Relaxed structures from a DFT study of interstitial F in amorphous In-Ga-Zn oxide (In:Ga:Zn = 2:1:2)

They can include metastable forms and reference structures, such as a clean host or a free molecule. Learned potentials proposed many of the starting structures, and made any amorphous part.

A periodic cell (FGa14In28O91Zn28, charge -1), relaxed in r2SCAN:
162
Lattice="12.712 0 0 0 12.712 0 0 0 12.712" pbc="T T T"
O 2.531 2.569 0.04
In 6.519 3.421 0.034
Ga 1.822 4.324 0.006
O 2.796 7.873 0.055
O 7.939 7.529 0.193
In 8.921 5.699 0.312
In 0.513 11.913 0.309
O 7.902 1.955 0.567
O 9.971 3.589 0.72
O 0.353 5.576 0.71
O 10.217 0.467 0.761
Zn 11.832 3.869 0.752
Zn 3.633 6.365 0.861
O 5.183 2.043 1.046
In 1.235 8.817 0.993
O 9.777 9.901 1.018
O 7.361 11.742 0.996
Zn 6.158 8.268 1.133
O 5.428 6.471 1.367
Zn 3.762 11.128 1.426
Ga 10.724 8.462 1.526
O 2.733 4.758 1.649
O 10.368 6.657 1.6
Zn 6.441 0.596 1.708
O 0.13 0.651 1.731
O 7.398 4.569 1.727
O 1.828 10.812 1.786
Zn 3.755 3.091 1.95
O 4.535 9.45 2.023
Zn 8.322 10.449 2.176
In 8.731 2.991 2.374
O 12.236 9.094 2.529
In 11.036 0.141 2.634
O 12.598 3.483 2.556
O 1.773 7.427 2.615
O 4.935 12.129 2.7
Ga 0.955 1.962 2.757
In 1.038 5.351 2.814
Ga 6.128 5.587 2.789
O 6.983 9.234 2.797
O 2.72 1.803 2.917
O 7.244 1.654 3.303
O 5.1 4.02 3.329
O 9.521 11.573 3.25
Ga 5.702 10.537 3.439
In 3.498 8.362 3.471
Zn 10.413 6.356 3.577
Zn 1.383 10.796 3.648
O 9.971 1.613 3.7
O 9.675 4.449 3.674
O 9.829 8.447 3.69
Zn 3.674 0.4 3.895
Ga 0.291 8.035 3.86
O 12.328 6.351 3.975
O 4.629 6.724 4.021
O 7.255 6.341 4.128
O 12.249 11.625 4.118
Ga 5.936 2.603 4.247
Zn 7.979 8.258 4.173
In 8.385 0.203 4.544
O 0.21 1.724 4.483
O 2.041 4.593 4.479
In 10.677 10.192 4.504
In 11.118 3.161 4.566
Zn 3.838 5.015 4.589
O 1.706 9.064 4.587
O 4.51 9.797 4.648
O 6.945 11.37 4.622
O 2.249 12.122 4.801
O 4.818 1.436 5.055
Ga 0.612 0.087 5.223
In 8.349 4.979 5.397
O 6.811 3.539 5.541
O 11.993 8.727 5.61
Zn 1.437 3.365 5.668
O 10.085 6.212 5.792
In 5.81 7.086 5.774
O 9.577 11.373 5.883
O 7.294 8.665 6.039
O 9.557 3.425 6.248
O 12.245 3.679 6.228
O 4.519 5.334 6.391
O 7.679 0.666 6.503
Zn 1.097 8.728 6.461
Zn 5.703 0.662 6.577
Ga 10.889 7.633 6.628
In 3.957 10.16 6.558
In 7.484 10.774 6.59
O 12.61 0.01 6.884
O 4.466 8.155 6.963
O 1.749 2.22 7.105
O 7.274 5.933 7.065
Zn 10.6 12.358 7.112
O 5.446 11.476 7.224
In 5.824 3.995 7.326
O 2.047 10.175 7.321
Zn 8.661 2.122 7.416
In 10.748 4.726 7.406
O 9.688 8.707 7.474
O 1.617 7.327 7.649
In 12.464 2.128 7.824
Zn 7.925 7.737 7.752
O 4.864 2.087 7.873
In 3.638 6.52 7.955
O 10.427 1.376 8.056
O 11.524 6.646 8.098
Ga 3.076 1.675 8.221
O 2.883 12.588 8.418
O 8.319 10.819 8.5
In 0.945 11.702 8.476
O 7.365 3.064 8.593
O 2.57 4.906 8.752
In 0.679 5.789 8.786
Ga 9.946 9.95 8.825
O 11.078 11.399 8.753
O 12.254 3.973 8.921
Zn 2.169 8.995 9.038
Zn 4.592 11.801 9.046
O 5.449 5.125 9.14
O 9.646 4.827 9.152
F 6.329 8.8 9.318
O 0.179 0.838 9.528
Zn 6.17 1.866 9.526
O 0.541 9.924 9.506
In 7.611 5.063 9.553
O 8.297 7.144 9.624
O 3.439 7.642 9.741
Zn 10.277 6.909 9.763
O 3.646 10.32 9.854
Zn 7.65 11.92 9.921
O 5.935 0.051 10.02
In 10.829 0.4 10.021
O 2.892 2.275 9.981
In 3.914 4.135 10.19
O 10.571 8.931 10.257
Zn 10.941 4.039 10.469
Zn 4.704 8.828 10.53
O 0.517 6.722 10.645
O 8.966 0.318 10.974
Ga 12.164 9.728 11.03
In 1.126 1.915 11.075
O 10.767 2.243 11.101
O 5.308 2.745 11.111
In 7.667 8.483 11.114
Zn 2.347 6.985 11.158
O 7.961 10.52 11.284
Zn 2.775 11.082 11.331
O 10.615 5.817 11.483
O 7.695 4.67 11.593
O 3.119 5.245 11.745
O 11.529 11.447 11.676
O 1.941 0.113 11.786
O 0.274 3.611 11.848
O 1.148 10.146 12.036
In 4.026 1.242 12.09
Ga 12.155 6.565 12.143
O 5.784 9.082 12.054
Zn 6.194 10.99 12.337
Ga 9.531 1.845 12.401
O 4.384 11.87 12.416
In 9.402 11.506 12.468
O 12.02 8.36 12.637

A periodic cell (FGa14In28O91Zn28, charge -1), relaxed in HSE06:
162
Lattice="12.712 0 0 0 12.712 0 0 0 12.712" pbc="T T T"
O 2.551 2.559 0.019
In 6.537 3.401 0.034
Ga 1.825 4.305 0.003
O 2.784 7.855 0.045
O 7.91 7.501 0.173
In 8.922 5.701 0.305
In 0.515 11.906 0.307
O 7.913 1.952 0.574
O 9.973 3.578 0.73
Zn 11.837 3.853 0.746
O 0.353 5.559 0.695
O 10.22 0.451 0.76
Zn 3.622 6.355 0.865
In 1.244 8.809 0.98
O 9.783 9.899 1.018
O 7.367 11.746 0.994
O 5.199 2.059 1.07
Zn 6.137 8.267 1.14
O 5.405 6.479 1.413
Zn 3.764 11.122 1.439
Ga 10.756 8.461 1.471
O 2.723 4.744 1.641
O 10.333 6.678 1.6
Zn 6.448 0.592 1.733
O 7.393 4.56 1.722
O 0.119 0.608 1.754
O 1.822 10.799 1.768
Zn 3.758 3.098 1.984
O 4.521 9.441 2.04
Zn 8.326 10.451 2.17
In 8.73 2.997 2.372
O 12.618 3.475 2.537
O 12.24 9.079 2.506
In 11.015 0.133 2.635
O 1.78 7.422 2.606
Ga 0.939 1.945 2.75
O 4.937 12.122 2.71
In 1.039 5.343 2.806
Ga 6.136 5.57 2.793
O 6.976 9.249 2.8
O 2.703 1.794 2.9
O 7.255 1.666 3.317
O 9.511 11.576 3.265
O 5.102 4.026 3.354
In 3.492 8.361 3.482
Ga 5.696 10.534 3.453
Zn 10.409 6.368 3.571
Zn 1.359 10.794 3.63
O 9.967 1.608 3.696
O 9.665 4.442 3.68
Ga 0.289 8.031 3.838
O 9.818 8.451 3.75
Zn 3.664 0.408 3.898
O 12.33 6.351 3.946
O 7.244 6.333 4.131
O 4.609 6.745 4.07
O 12.218 11.616 4.12
Zn 7.96 8.261 4.178
Ga 5.948 2.611 4.263
In 8.379 0.197 4.548
O 0.191 1.725 4.478
O 2.042 4.586 4.467
In 10.658 10.19 4.519
In 11.077 3.149 4.584
Zn 3.831 5.031 4.621
O 1.693 9.059 4.565
O 4.488 9.81 4.649
O 6.945 11.368 4.636
O 2.212 12.138 4.762
O 4.831 1.431 5.045
Ga 0.583 0.082 5.207
In 8.345 4.986 5.401
Zn 1.393 3.345 5.626
O 6.804 3.558 5.555
O 11.994 8.723 5.609
O 10.086 6.201 5.799
In 5.811 7.074 5.79
O 9.576 11.371 5.893
O 7.277 8.665 6.048
O 12.218 3.663 6.22
O 9.548 3.442 6.252
O 4.517 5.336 6.427
Zn 1.104 8.749 6.446
O 7.691 0.683 6.489
Zn 5.715 0.661 6.571
Ga 10.892 7.628 6.617
In 3.995 10.136 6.571
In 7.487 10.76 6.587
O 12.62 0.005 6.883
O 4.481 8.148 6.976
O 1.74 2.242 7.102
O 7.269 5.942 7.054
Zn 10.608 12.356 7.123
O 5.455 11.469 7.218
In 5.837 4.009 7.345
O 2.082 10.187 7.303
Zn 8.663 2.133 7.421
In 10.746 4.732 7.402
O 9.696 8.686 7.485
O 1.61 7.336 7.637
In 12.469 2.139 7.829
Zn 7.931 7.728 7.757
O 4.871 2.102 7.862
In 3.613 6.54 7.951
O 10.443 1.388 8.051
O 11.53 6.638 8.083
Ga 3.082 1.706 8.198
In 0.992 11.736 8.449
O 2.901 12.622 8.41
O 8.305 10.783 8.49
O 7.369 3.069 8.605
O 2.575 4.946 8.78
In 0.677 5.798 8.775
Ga 9.943 9.945 8.821
O 11.042 11.411 8.772
O 12.251 3.987 8.901
Zn 2.176 9.024 9.025
Zn 4.604 11.819 9.038
O 9.641 4.84 9.139
O 5.476 5.099 9.171
F 6.317 8.785 9.335
O 0.183 0.85 9.522
Zn 6.155 1.876 9.533
O 0.567 9.992 9.49
In 7.622 5.054 9.579
O 8.292 7.142 9.643
O 3.427 7.663 9.733
Zn 10.278 6.917 9.758
O 2.888 2.312 9.946
O 3.65 10.347 9.857
Zn 7.673 11.901 9.92
O 5.968 0.047 9.998
In 10.837 0.417 10.014
In 3.921 4.139 10.194
O 10.616 8.936 10.236
Zn 10.931 4.039 10.45
Zn 4.692 8.847 10.53
O 0.525 6.709 10.632
O 8.993 0.291 10.974
Ga 12.183 9.762 11
In 1.164 1.909 11.055
O 10.737 2.25 11.092
O 5.299 2.732 11.134
Zn 2.361 6.959 11.145
In 7.643 8.476 11.122
O 7.98 10.498 11.288
Zn 2.768 11.1 11.331
O 10.621 5.814 11.483
O 7.704 4.654 11.606
O 3.123 5.227 11.748
O 11.542 11.449 11.688
O 1.926 0.114 11.795
O 0.291 3.572 11.854
O 1.142 10.139 12.031
In 4.046 1.248 12.145
Ga 12.171 6.552 12.126
O 5.778 9.094 12.06
Zn 6.203 10.996 12.342
Ga 9.54 1.834 12.413
O 4.382 11.89 12.428
In 9.418 11.493 12.459
O 12.035 8.34 12.631
